Relaxed surfaces of FeAl6 (Cmcm)

Miller indices refer to the conventional cell with roughly a = 7.4 Å, b = 6.4 Å, c = 8.7 Å. A slab's termination, or an adsorbate's site, needn't be the most stable one. Unless it was free, the lattice is the bulk crystal's, which may come from another functional.

A (111) slab (36 Al and 6 Fe atoms), relaxed in r2SCAN:
42
Lattice="4.8866 0 0 0.6857 9.9393 0 0 0 25.6299" pbc="T T F"
Al 1.336 9.792 7.148
Al 4.17 2.328 7.207
Al 4.824 5.485 7.372
Al 2.476 7.181 7.468
Al 2.425 4.362 7.661
Fe 1.653 2.023 7.828
Al 2.996 0.117 8.289
Al 4.936 7.864 8.55
Al 0.569 3.619 9.363
Fe 1.275 6.023 9.483
Al 2.988 2.401 9.698
Al 0.618 0.845 9.763
Al 3.675 5.631 9.93
Al 2.481 8.209 9.971
Al 3.384 0.065 11.302
Al 5.249 7.48 11.314
Al 4.143 3.338 11.744
Al 1.678 4.906 11.669
Fe 1.564 9.629 11.94
Al 1.71 2.119 12.073
Al 2.832 7.718 12.616
Al 4.199 5.614 13.014
Al 4.635 1.273 13.557
Fe 0.58 3.703 13.69
Al 2.201 0.055 13.886
Al 5.352 8.426 13.961
Al 2.961 3.327 14.328
Al 1.781 5.851 14.316
Al 4.55 5.123 15.659
Al 3.355 7.7 15.7
Al 3.356 0.991 15.932
Al 0.841 2.547 15.867
Fe 0.868 7.309 16.146
Al 1.575 9.713 16.267
Al 2.095 5.468 17.079
Al 3.348 3.276 17.341
Fe 4.692 1.369 17.802
Al 4.606 8.97 17.969
Al 4.554 6.151 18.162
Al 2.207 7.847 18.258
Al 2.175 1.064 18.423
Al 0.808 3.539 18.482

A (100) slab (36 Al and 6 Fe atoms), relaxed in r2SCAN:
42
Lattice="6.4075 0 0 0 8.6823 0 0 0 24.2041" pbc="T T F"
Al 0 0 7.169
Al 1.774 2.171 7.22
Al 0 4.341 7.169
Al 4.634 6.512 7.22
Al 4.086 0.893 8.134
Al 4.086 3.448 8.134
Al 2.322 5.235 8.134
Al 2.322 7.789 8.134
Fe 6.09 2.171 8.497
Fe 0.318 6.512 8.497
Al 0 0 9.708
Al 0 4.341 9.708
Al 1.808 2.171 9.826
Al 4.599 6.512 9.826
Al 5.008 2.171 10.712
Al 1.4 6.512 10.712
Al 3.204 0 10.76
Al 3.204 4.341 10.76
Al 0.944 0.851 12.102
Fe 2.95 2.171 12.102
Al 0.944 3.49 12.102
Al 5.464 5.192 12.102
Fe 3.458 6.512 12.102
Al 5.464 7.831 12.102
Al 3.204 0 13.444
Al 3.204 4.341 13.444
Al 5.008 2.171 13.492
Al 1.4 6.512 13.492
Al 1.808 2.171 14.378
Al 4.599 6.512 14.378
Al 0 0 14.496
Al 0 4.341 14.496
Fe 6.09 2.171 15.707
Fe 0.318 6.512 15.707
Al 4.086 0.893 16.071
Al 4.086 3.448 16.071
Al 2.322 5.235 16.071
Al 2.322 7.789 16.071
Al 0 0 17.035
Al 1.774 2.171 16.985
Al 0 4.341 17.035
Al 4.634 6.512 16.985

A (110) slab (36 Al and 6 Fe atoms), relaxed in r2SCAN:
42
Lattice="4.8866 0 0 0 8.6823 0 0 0 28.9153" pbc="T T F"
Al 2.378 2.171 7.294
Al 4.827 0.807 7.777
Al 4.827 3.534 7.777
Al 2.402 4.473 8.635
Al 2.402 8.551 8.635
Al 4.171 6.512 9.106
Fe 1.232 2.171 9.547
Fe 1.648 6.512 9.855
Al 3.648 2.171 9.962
Al 0.487 0.017 10.416
Al 0.487 4.324 10.416
Al 2.936 5.184 11.32
Al 2.936 7.84 11.32
Al 1.702 2.171 11.904
Al 0.577 6.512 12.16
Al 4.174 0.877 12.72
Al 4.174 3.464 12.72
Al 1.743 -0.001 13.633
Al 1.743 4.342 13.633
Al 3.38 6.512 13.932
Fe 0.588 2.171 14.267
Fe 0.87 6.512 14.648
Al 2.964 2.171 14.984
Al 4.602 0.001 15.282
Al 4.602 4.34 15.282
Al 2.171 5.218 16.195
Al 2.171 7.805 16.195
Al 0.881 2.171 16.755
Al 4.643 6.512 17.012
Al 3.409 0.843 17.595
Al 3.409 3.498 17.595
Al 0.971 4.358 18.499
Al 0.971 8.665 18.499
Al 2.696 6.512 18.953
Fe 4.697 2.171 19.06
Fe 0.226 6.512 19.368
Al 2.174 2.171 19.809
Al 3.943 0.132 20.28
Al 3.943 4.209 20.28
Al 1.518 5.148 21.138
Al 1.518 7.875 21.138
Al 3.967 6.512 21.622

A (101) slab (48 Al and 8 Fe atoms), relaxed in r2SCAN:
56
Lattice="6.4075 0 0 0 11.3948 0 0 0 24.6198" pbc="T T F"
Al 4.532 3.363 7.136
Al 5.08 9.06 7.136
Al 2.136 1.518 7.179
Al 1.068 7.216 7.179
Al 6.12 0.226 7.515
Al 3.491 5.924 7.515
Fe 0.147 2.493 8.244
Al 6.35 5.018 8.226
Fe 3.056 8.19 8.244
Al 3.261 10.716 8.226
Al 2.227 3.665 8.603
Al 0.977 9.362 8.603
Al 4.447 1.674 9.174
Al 5.165 7.372 9.174
Al 1.364 0.952 9.777
Al 1.84 6.65 9.777
Al 4.167 4.76 9.986
Al 5.444 10.457 9.986
Al 0.172 3.446 10.445
Al 3.032 9.143 10.445
Fe 3.479 0.174 10.906
Fe 6.132 5.871 10.906
Al 3.05 2.659 11.309
Al 0.154 8.356 11.309
Al 5.53 1.163 11.658
Al 4.081 6.86 11.658
Al 1.838 5.099 12.013
Al 1.366 10.796 12.013
Al 5.042 4.271 12.607
Al 4.57 9.969 12.607
Al 0.877 2.51 12.961
Al 2.327 8.207 12.961
Al 3.357 1.014 13.31
Al 6.254 6.711 13.31
Fe 2.929 3.499 13.714
Fe 0.275 9.196 13.714
Al 6.236 0.226 14.175
Al 3.375 5.924 14.175
Al 0.963 4.61 14.634
Al 2.24 10.307 14.634
Al 5.044 2.72 14.843
Al 4.567 8.417 14.843
Al 1.961 1.998 15.446
Al 1.243 7.695 15.446
Al 4.181 0.008 16.017
Al 5.431 5.705 16.017
Fe 6.26 1.179 16.376
Al 3.146 4.351 16.394
Fe 3.351 6.877 16.376
Al 0.057 10.049 16.394
Al 0.287 3.446 17.105
Al 2.916 9.143 17.105
Al 4.272 2.154 17.441
Al 5.34 7.851 17.441
Al 1.876 0.309 17.484
Al 1.328 6.007 17.484

A (221) slab (60 Al and 10 Fe atoms), relaxed in r2SCAN:
70
Lattice="4.8866 0 0 0.6857 18.026 0 0 0 27.2079" pbc="T T F"
Al 2.403 0.712 7.307
Al 5.531 17.312 7.43
Al 4.86 14.087 8.006
Al 3.103 16.149 7.954
Al 4.816 1.907 8.107
Al 1.346 11.683 8.526
Fe 2.344 13.942 8.684
Al 2.424 2.586 9.236
Al 2.467 9.224 9.42
Fe 1.244 0.185 9.476
Al 3.688 12.218 9.605
Al 4.771 7.516 9.749
Al 1.226 15.873 9.781
Al 3.656 0.007 9.884
Al 4.139 4.47 10.23
Al 2.383 6.537 10.322
Al 4.921 10.113 10.305
Al 3.657 14.771 10.417
Al 0.427 2.027 10.84
Al 1.3 13.278 10.837
Fe 1.619 4.247 10.936
Fe 1.255 8.532 11.626
Al 2.462 10.79 11.624
Al 2.394 17.617 11.779
Al 2.867 2.529 11.987
Al 0.514 6.174 12.117
Al 3.651 8.28 12.214
Al 4.85 16.139 12.182
Al 4.057 12.832 12.501
Al 2.949 5.063 12.713
Al 2.419 15.014 12.814
Al 4.22 0.605 12.912
Al 5.227 10.382 13.093
Al 0.534 3.56 13.173
Fe 1.545 12.629 13.207
Al 1.61 7.973 14.035
Fe 1.285 16.93 14.001
Al 1.804 1.151 14.115
Al 2.811 10.928 14.296
Al 5.297 14.545 14.394
Al 4.082 6.469 14.495
Al 3.659 16.727 14.707
Al 3.379 3.253 14.994
Al 2.866 13.42 15.026
Al 1.63 5.359 15.091
Al 4.163 9.003 15.221
Al 5.322 11.942 15.428
Al 4.569 0.743 15.584
Fe 0.889 3.001 15.581
Fe 0.525 7.286 16.272
Al 1.717 9.505 16.368
Al 1.53 16.281 16.37
Al 4.059 14.788 16.79
Al 2.109 1.42 16.903
Al 4.648 4.996 16.886
Al 2.892 7.063 16.978
Al 3.375 11.526 17.324
Al 1.604 13.686 17.427
Al 2.259 4.017 17.459
Al 4.028 17.341 17.603
Fe 0.9 11.348 17.732
Al 4.563 2.309 17.788
Al 4.607 8.947 17.972
Fe 5.372 15.617 18.524
Al 1.484 17.876 18.682
Al 2.215 9.625 19.101
Al 2.857 15.471 19.202
Al 4.613 13.41 19.254
Al 2.186 12.247 19.778
Al 4.628 10.821 19.901

A (201) slab (36 Al and 6 Fe atoms), relaxed in r2SCAN:
42
Lattice="6.4075 0 0 -3.2038 9.4338 0 0 0 25.1003" pbc="T T F"
Al 4.613 4.877 7.244
Al 2.266 3.272 7.714
Al 0.006 6.936 8.031
Al -0.242 2.12 8.437
Fe 0.246 4.51 8.463
Al 2.333 5.71 8.496
Al 1.858 8.944 8.774
Al -2.268 7.287 9.337
Al 3.275 1.477 9.422
Al 4.508 3.961 9.659
Fe -0.239 8.452 10.019
Al 0.934 0.312 10.163
Al 1.393 3.443 10.388
Al 0.181 5.996 10.375
Al 5.456 1.771 11.18
Al 3.057 5.582 11.336
Al 1.841 8.123 11.326
Fe 3.478 3.07 11.735
Al 2.992 0.628 11.988
Al -0.879 4.248 12.15
Al -1.392 7.545 12.069
Al 1.392 2.664 13.032
Al 0.879 5.96 12.951
Al 0.212 0.147 13.112
Fe 2.93 7.138 13.365
Al 4.567 2.086 13.775
Al 3.35 4.627 13.764
Al 0.952 8.437 13.92
Al -0.181 4.212 14.725
Al -1.393 6.765 14.712
Al 2.269 0.463 14.937
Fe 0.239 1.756 15.081
Al 1.899 6.247 15.441
Al 3.133 8.731 15.679
Al 2.268 2.921 15.763
Al 4.549 1.264 16.326
Al 4.075 4.498 16.605
Fe -0.246 5.699 16.637
Al 0.242 8.088 16.663
Al -0.006 3.273 17.069
Al -2.266 6.936 17.386
Al 1.794 5.332 17.857
